Relaxed surfaces of In2TeCdAs2 (P3m1)

Miller indices refer to the conventional cell with roughly a = 4.4 Å, c = 10.9 Å. A slab's termination, or an adsorbate's site, needn't be the most stable one. Unless it was free, the lattice is the bulk crystal's, which may come from another functional.

A (11-20) slab (10 As, 5 Cd, 10 In and 5 Te atoms), relaxed in r2SCAN+rVV10:
30
Lattice="7.5695 0 0 0 10.9183 0 0 0 23.1205" pbc="T T F"
Te 7.555 2.795 6.756
As 2.461 6.782 6.986
As 4.966 10.168 7.025
Cd 2.263 4.271 7.526
In 7.269 0.199 7.74
In 4.785 7.644 7.77
Cd 6.46 3.87 9.148
Te 3.856 2.799 9.299
In 1.394 7.389 9.32
In 3.902 10.879 9.339
As 6.46 6.488 9.398
As 1.373 10.073 9.429
Te 0.046 2.827 11.56
Cd 2.646 3.986 11.56
As 2.606 6.599 11.56
In 5.162 7.331 11.56
As 5.12 10.045 11.56
In 0.068 10.904 11.56
As 6.46 6.488 13.722
As 1.373 10.073 13.692
Te 3.856 2.799 13.822
In 1.394 7.389 13.8
In 3.902 10.879 13.781
Cd 6.46 3.87 13.972
In 7.269 0.199 15.38
In 4.785 7.644 15.351
Cd 2.263 4.271 15.594
As 2.461 6.782 16.135
As 4.966 10.168 16.095
Te 7.555 2.795 16.365

A (01-14) slab (10 As, 5 Cd, 10 In and 5 Te atoms), relaxed in r2SCAN+rVV10 with the first 6 atoms held:
30
Lattice="4.3702 0 0 0 18.6654 0 0 0 23.5587" pbc="T T F"
Cd 2.185 9.532 11.618
As 0 14.119 11.728
In 2.185 15.619 11.806
As 0 1.582 11.857
In 2.185 3.077 11.941
Te 0 7.799 11.864
Te 0 1.175 7.085
As 0 7.929 7.058
As 0 14.013 7.242
In 2.185 9.144 7.849
Cd 2.185 2.647 7.857
In 2.185 15.252 7.96
Cd 0 6.562 9.264
In 0 12.617 9.523
Te 2.185 4.735 9.62
As 2.185 11.118 9.556
In 0 0.012 9.695
As 2.185 17.221 9.688
As 2.185 17.194 13.925
Te 2.185 11.055 14.024
In 0 18.657 14.037
As 2.185 4.651 14.062
Cd 0 12.913 14.076
In 0 6.147 14.203
In 2.185 2.58 15.692
In 2.185 8.828 15.653
Cd 2.185 15.416 15.79
As 0 1.319 16.357
As 0 7.585 16.416
Te 0 13.992 16.663

A (01-13) slab (10 As, 5 Cd, 10 In and 5 Te atoms), relaxed in r2SCAN+rVV10 with the first 10 atoms held:
30
Lattice="4.3702 0 0 -2.1851 15.7521 0 0 0 26.7427" pbc="T T F"
Te 2.185 4.695 11.683
Cd 0 6.445 11.683
As 2.185 10.971 12.437
In 0 12.445 12.724
As 0 1.269 13.426
In 2.185 2.737 13.719
Te 0 7.423 14.306
Cd 2.185 9.173 14.306
As 0 13.699 15.06
In 2.185 15.173 15.348
As 2.185 5.382 7.145
In 0 6.456 8.038
As 2.185 11.577 7.995
Te 0 1.706 8.735
In 0 12.686 8.915
Cd 2.185 3.488 8.973
As 0 8.331 9.898
In 2.185 9.818 9.993
As 0 14.381 10.927
In 0 0.121 10.973
As 2.185 4.126 16.021
In 0 5.579 16.437
Te 2.185 10.336 16.928
Cd 0 12.149 17.184
In 2.185 2.012 17.466
As 0 0.65 17.785
In 2.185 7.947 18.304
As 0 6.605 18.873
Cd 2.185 14.301 19.298
Te 0 12.814 19.95

A (10-10) slab (16 As, 8 Cd, 16 In and 8 Te atoms), relaxed in r2SCAN+rVV10 with the first 20 atoms held:
48
Lattice="8.7405 0 0 0 10.9183 0 0 0 29.519" pbc="T T F"
Cd 0 4.051 12.236
Cd 4.37 4.051 12.236
As 0 6.644 12.236
As 4.37 6.644 12.236
In 2.185 7.459 13.498
In 6.555 7.459 13.498
As 2.185 10.125 13.498
As 6.555 10.125 13.498
In 0 0.013 14.759
In 4.37 0.013 14.759
Te 0 2.838 14.759
Te 4.37 2.838 14.759
Cd 2.185 4.051 16.021
Cd 6.555 4.051 16.021
As 2.185 6.644 16.021
As 6.555 6.644 16.021
In 0 7.459 17.283
In 4.37 7.459 17.283
As 0 10.125 17.283
As 4.37 10.125 17.283
Te 0 3.138 6.768
As 2.232 7.088 8.227
As 6.509 7.088 8.227
Cd 1.828 4.615 8.442
Cd 6.912 4.615 8.442
In 0 1.443 8.857
As 4.37 10.263 9.424
In 0 7.42 9.585
In 4.37 7.578 9.713
As 0 10.132 10.069
Te 2.164 2.857 10.738
Te 6.576 2.857 10.738
In 2.41 10.82 10.997
In 6.331 10.82 10.997
Te 2.308 2.859 18.618
Te 6.432 2.859 18.618
In 2.173 10.913 18.577
In 6.568 10.913 18.577
Cd 0 4.115 19.398
As 4.37 6.479 19.81
As 0 6.655 19.864
Cd 4.37 3.848 20.393
In 2.272 7.879 20.488
In 6.468 7.879 20.488
As 1.938 10.333 21.163
As 6.803 10.333 21.163
In 4.37 0.282 21.614
Te 4.37 2.721 22.856
